Relaxed structures: P6/mmm Li3N(11-20) on Pnnm RuSb2(010)

3 cells of Li3N(11-20) on 4 of RuSb2(010), with [1-100] along [001]; the film is strained by +3.1% and +2.4% in the plane and −0.7% along its normal. The learned potential PET-MAD placed the film on the substrate, for up to three pairs of terminations. DFT then relaxed up to 6 Å on each side of the interface, with the rest of the substrate held and the rest of the film rigid, and the same atoms of each slab alone.

The interface (117 Li, 39 N, 28 Ru and 56 Sb atoms), relaxed in r2SCAN+rVV10:
240
Lattice="6.4025 0 0 0 11.9198 0 0 0 60.48" pbc="T T F"
Sb 1.6 4.1 7.561
Sb 4.801 4.1 7.561
Sb 1.6 10.06 7.561
Sb 4.801 10.06 7.561
Ru 0.001 5.875 8.7
Ru 3.203 5.875 8.7
Ru 0.001 11.835 8.7
Ru 3.203 11.835 8.7
Sb 1.603 1.877 9.476
Sb 4.805 1.877 9.476
Sb 1.603 7.837 9.476
Sb 4.805 7.837 9.476
Sb 3.2 4.862 11.004
Sb 6.401 4.862 11.004
Sb 3.2 10.822 11.004
Sb 6.401 10.822 11.004
Ru 1.598 2.97 11.918
Ru 4.799 2.97 11.918
Ru 1.598 8.929 11.918
Ru 4.799 8.929 11.918
Sb 0 1.085 12.87
Sb 3.201 1.085 12.87
Sb 0 7.045 12.87
Sb 3.201 7.045 12.87
Sb 1.601 4.065 14.322
Sb 4.802 4.065 14.322
Sb 1.601 10.025 14.322
Sb 4.802 10.025 14.322
Ru 0 0 15.27
Ru 3.201 0 15.27
Ru 0 5.96 15.27
Ru 3.201 5.96 15.27
Sb 1.601 1.895 16.218
Sb 4.802 1.895 16.218
Sb 1.601 7.855 16.218
Sb 4.802 7.855 16.218
Sb 0 4.875 17.671
Sb 3.201 4.875 17.671
Sb 0 10.835 17.671
Sb 3.201 10.835 17.671
Ru 1.601 2.98 18.619
Ru 4.802 2.98 18.619
Ru 1.601 8.94 18.619
Ru 4.802 8.94 18.619
Sb 0 1.085 19.566
Sb 3.201 1.085 19.566
Sb 0 7.045 19.566
Sb 3.201 7.045 19.566
Sb 1.601 4.065 21.019
Sb 4.802 4.065 21.019
Sb 1.601 10.025 21.019
Sb 4.802 10.025 21.019
Ru 0 0 21.967
Ru 3.201 0 21.967
Ru 0 5.96 21.967
Ru 3.201 5.96 21.967
Sb 1.601 1.895 22.915
Sb 4.802 1.895 22.915
Sb 1.601 7.855 22.915
Sb 4.802 7.855 22.915
Sb 0 4.875 24.367
Sb 3.201 4.875 24.367
Sb 0 10.835 24.367
Sb 3.201 10.835 24.367
Ru 1.609 3.014 25.296
Ru 1.605 8.922 25.316
Ru 4.789 8.973 25.324
Ru 4.803 2.978 25.369
Sb 3.172 1.099 26.222
Sb 6.385 7.061 26.195
Sb 0.024 1.098 26.251
Sb 3.209 7.056 26.297
Sb 1.629 4.201 27.618
Sb 4.763 10.246 27.636
Sb 1.561 9.946 27.741
Sb 4.819 4.118 27.761
Ru 0.024 6.042 28.546
Ru 0.164 0.056 28.604
Ru 2.927 0.056 28.559
Ru 3.278 6.009 28.727
Sb 4.842 8.031 29.404
Sb 1.525 2.123 29.511
Sb 4.701 1.632 29.573
Sb 1.567 7.692 29.724
Li 2.888 9.864 30.347
Li 5.228 4.924 30.455
Li 4.915 11.137 30.967
N 4.549 8.983 31.255
Li 1.743 5.144 31.433
Li 2.448 0.634 31.487
Li 3.608 3.228 31.475
N 3.745 5.14 31.522
N 4.44 1.315 31.62
Li 3.798 7.028 31.573
Li 0.266 9.134 31.57
Li 0.112 1.426 31.652
Li 5.298 5.119 32.951
Li 2.899 9.156 32.989
Li 0.911 7.126 33.21
Li 5.227 9.054 33.232
N 1.111 1.148 33.306
Li 0.986 3.189 33.278
N 0.915 5.145 33.321
Li 2.993 5.162 33.303
Li 5.321 1.05 33.354
Li 3.182 1.431 33.356
N 0.928 9.167 33.356
Li 1.003 11.111 33.358
Li 6.197 5.182 34.972
Li 4.136 7.131 35.001
Li 2.06 9.103 35.022
N 4.151 9.125 34.978
Li 4.178 11.103 35.013
Li 2.068 1.066 35.074
N 4.221 1.186 35.06
Li 6.389 1.267 35.109
Li 4.192 3.198 35.069
Li 1.942 5.151 35.097
N 4.12 5.156 35.059
Li 6.323 9.158 35.067
N 0.969 1.184 36.848
Li 3.115 1.183 36.847
Li 5.22 1.185 36.847
Li 0.965 3.171 36.85
N 0.969 5.157 36.848
Li 3.115 5.156 36.847
Li 5.22 5.158 36.847
Li 0.965 7.145 36.85
N 0.969 9.13 36.848
Li 3.115 9.129 36.847
Li 5.22 9.131 36.847
Li 0.965 11.118 36.85
Li 2.019 1.185 38.641
N 4.171 1.184 38.642
Li 6.316 1.183 38.641
Li 4.166 3.171 38.643
Li 2.019 5.158 38.641
N 4.171 5.157 38.642
Li 6.316 5.156 38.641
Li 4.166 7.145 38.643
Li 2.019 9.131 38.641
N 4.171 9.13 38.642
Li 6.316 9.129 38.641
Li 4.166 11.118 38.643
N 0.969 1.184 40.435
Li 3.115 1.183 40.435
Li 5.22 1.185 40.434
Li 0.965 3.171 40.437
N 0.969 5.157 40.435
Li 3.115 5.156 40.435
Li 5.22 5.158 40.434
Li 0.965 7.145 40.437
N 0.969 9.13 40.435
Li 3.115 9.129 40.435
Li 5.22 9.131 40.434
Li 0.965 11.118 40.437
Li 2.019 1.185 42.228
N 4.171 1.184 42.229
Li 6.316 1.183 42.228
Li 4.166 3.171 42.231
Li 2.019 5.158 42.228
N 4.171 5.157 42.229
Li 6.316 5.156 42.228
Li 4.166 7.145 42.231
Li 2.019 9.131 42.228
N 4.171 9.13 42.229
Li 6.316 9.129 42.228
Li 4.166 11.118 42.231
N 0.969 1.184 44.023
Li 3.115 1.183 44.022
Li 5.22 1.185 44.022
Li 0.965 3.171 44.024
N 0.969 5.157 44.023
Li 3.115 5.156 44.022
Li 5.22 5.158 44.022
Li 0.965 7.145 44.024
N 0.969 9.13 44.023
Li 3.115 9.129 44.022
Li 5.22 9.131 44.022
Li 0.965 11.118 44.024
Li 2.019 1.185 45.815
N 4.171 1.184 45.816
Li 6.316 1.183 45.816
Li 4.166 3.171 45.818
Li 2.019 5.158 45.815
N 4.171 5.157 45.816
Li 6.316 5.156 45.816
Li 4.166 7.145 45.818
Li 2.019 9.131 45.815
N 4.171 9.13 45.816
Li 6.316 9.129 45.816
Li 4.166 11.118 45.818
N 0.969 1.184 47.61
Li 3.115 1.183 47.609
Li 5.22 1.185 47.609
Li 0.965 3.171 47.612
N 0.969 5.157 47.61
Li 3.115 5.156 47.609
Li 5.22 5.158 47.609
Li 0.965 7.145 47.612
N 0.969 9.13 47.61
Li 3.115 9.129 47.609
Li 5.22 9.131 47.609
Li 0.965 11.118 47.612
N 4.171 1.185 49.337
N 4.171 5.159 49.337
N 4.171 9.132 49.337
Li 2.014 1.181 49.38
Li 6.324 1.19 49.378
Li 4.171 3.171 49.36
Li 2.014 5.154 49.38
Li 6.324 5.163 49.378
Li 4.171 7.144 49.36
Li 2.014 9.127 49.38
Li 6.324 9.136 49.378
Li 4.171 11.118 49.36
Li 3.134 1.193 51.1
Li 5.211 1.177 51.103
Li 5.211 5.15 51.103
Li 3.134 5.166 51.1
Li 3.134 9.139 51.1
Li 5.211 9.123 51.103
N 0.969 1.186 51.307
Li 0.969 3.172 51.281
N 0.969 5.159 51.307
Li 0.969 7.145 51.281
N 0.969 9.132 51.307
Li 0.969 11.119 51.281
N 4.169 1.187 52.747
N 4.169 5.16 52.747
N 4.169 9.133 52.747
Li 2.292 1.183 52.987
Li 6.049 1.187 52.99
Li 4.172 3.173 52.999
Li 2.292 5.156 52.987
Li 6.049 5.16 52.99
Li 4.172 7.146 52.999
Li 2.292 9.13 52.987
Li 6.049 9.133 52.99
Li 4.172 11.119 52.999

The strained slab of P6/mmm Li3N(11-20) alone (117 Li and 39 N atoms), relaxed in r2SCAN+rVV10:
156
Lattice="6.4025 0 0 0 11.9198 0 0 0 38.4" pbc="T T F"
Li 4.552 5.14 7.539
Li 3.832 9.173 7.531
Li 4.076 3.14 9.328
N 4.074 5.167 9.267
N 4.295 9.15 9.263
Li 4.295 11.177 9.321
Li 2.277 1.106 9.357
Li 6.095 1.297 9.357
Li 2.133 5.22 9.422
Li 4.183 7.158 9.359
Li 6.234 9.096 9.423
N 4.186 1.198 9.546
Li 5.811 5.127 10.142
Li 2.553 9.191 10.129
N 0.985 1.2 10.998
Li 1.091 3.194 11.07
N 1.111 5.17 11.068
Li 0.984 7.159 11.115
N 0.857 9.149 11.066
Li 0.878 11.125 11.068
Li 3.145 1.179 11.221
Li 5.228 1.211 11.221
Li 3.45 5.167 11.2
Li 4.911 9.152 11.2
Li 6.134 5.161 12.65
Li 2.238 9.158 12.644
Li 2.03 1.171 12.938
Li 6.337 1.231 12.943
Li 1.991 5.182 12.891
Li 6.379 9.136 12.889
N 4.185 1.198 12.955
Li 4.164 3.201 12.967
N 4.139 5.169 13.015
Li 4.184 7.159 12.979
N 4.23 9.149 13.015
Li 4.205 11.116 12.97
N 0.984 1.199 14.7
Li 3.13 1.198 14.699
Li 5.234 1.2 14.699
Li 0.98 3.186 14.701
N 0.984 5.172 14.7
Li 3.13 5.171 14.699
Li 5.234 5.173 14.699
Li 0.98 7.16 14.701
N 0.984 9.146 14.7
Li 3.13 9.144 14.699
Li 5.234 9.146 14.699
Li 0.98 11.133 14.701
Li 2.033 1.2 16.492
N 4.185 1.199 16.493
Li 6.331 1.198 16.493
Li 4.181 3.186 16.495
Li 2.033 5.173 16.492
N 4.185 5.172 16.493
Li 6.331 5.171 16.493
Li 4.181 7.16 16.495
Li 2.033 9.146 16.492
N 4.185 9.146 16.493
Li 6.331 9.144 16.493
Li 4.181 11.133 16.495
N 0.984 1.199 18.287
Li 3.13 1.198 18.286
Li 5.234 1.2 18.286
Li 0.98 3.186 18.289
N 0.984 5.172 18.287
Li 3.13 5.171 18.286
Li 5.234 5.173 18.286
Li 0.98 7.16 18.289
N 0.984 9.146 18.287
Li 3.13 9.144 18.286
Li 5.234 9.146 18.286
Li 0.98 11.133 18.289
Li 2.033 1.2 20.08
N 4.185 1.199 20.081
Li 6.331 1.198 20.08
Li 4.181 3.186 20.082
Li 2.033 5.173 20.08
N 4.185 5.172 20.081
Li 6.331 5.171 20.08
Li 4.181 7.16 20.082
Li 2.033 9.146 20.08
N 4.185 9.146 20.081
Li 6.331 9.144 20.08
Li 4.181 11.133 20.082
N 0.984 1.199 21.874
Li 3.13 1.198 21.874
Li 5.234 1.2 21.873
Li 0.98 3.186 21.876
N 0.984 5.172 21.874
Li 3.13 5.171 21.874
Li 5.234 5.173 21.873
Li 0.98 7.16 21.876
N 0.984 9.146 21.874
Li 3.13 9.144 21.874
Li 5.234 9.146 21.873
Li 0.98 11.133 21.876
Li 2.033 1.2 23.667
N 4.185 1.199 23.668
Li 6.331 1.198 23.667
Li 4.181 3.186 23.67
Li 2.033 5.173 23.667
N 4.185 5.172 23.668
Li 6.331 5.171 23.667
Li 4.181 7.16 23.67
Li 2.033 9.146 23.667
N 4.185 9.146 23.668
Li 6.331 9.144 23.667
Li 4.181 11.133 23.67
N 0.984 1.199 25.462
Li 3.13 1.198 25.461
Li 5.234 1.2 25.46
Li 0.98 3.186 25.463
N 0.984 5.172 25.462
Li 3.13 5.171 25.461
Li 5.234 5.173 25.46
Li 0.98 7.16 25.463
N 0.984 9.146 25.462
Li 3.13 9.144 25.461
Li 5.234 9.146 25.46
Li 0.98 11.133 25.463
Li 2.029 1.196 27.231
N 4.185 1.2 27.188
Li 6.339 1.205 27.23
Li 4.186 3.186 27.212
Li 2.029 5.169 27.231
N 4.185 5.174 27.188
Li 6.339 5.178 27.23
Li 4.186 7.16 27.212
Li 2.029 9.142 27.231
N 4.185 9.147 27.188
Li 6.339 9.151 27.23
Li 4.186 11.133 27.212
Li 3.149 1.208 28.952
Li 5.225 1.192 28.955
Li 3.149 5.181 28.952
Li 5.225 5.165 28.955
Li 5.225 9.138 28.955
Li 3.149 9.154 28.952
Li 0.984 3.187 29.133
Li 0.984 7.16 29.133
Li 0.984 11.134 29.133
N 0.984 1.201 29.159
N 0.984 5.174 29.159
N 0.984 9.147 29.159
N 4.184 1.202 30.599
N 4.184 5.175 30.599
N 4.184 9.148 30.599
Li 2.307 1.198 30.839
Li 6.064 1.202 30.842
Li 2.307 5.171 30.839
Li 6.064 5.175 30.842
Li 2.307 9.145 30.839
Li 6.064 9.148 30.842
Li 4.186 3.188 30.851
Li 4.186 7.161 30.851
Li 4.186 11.134 30.851
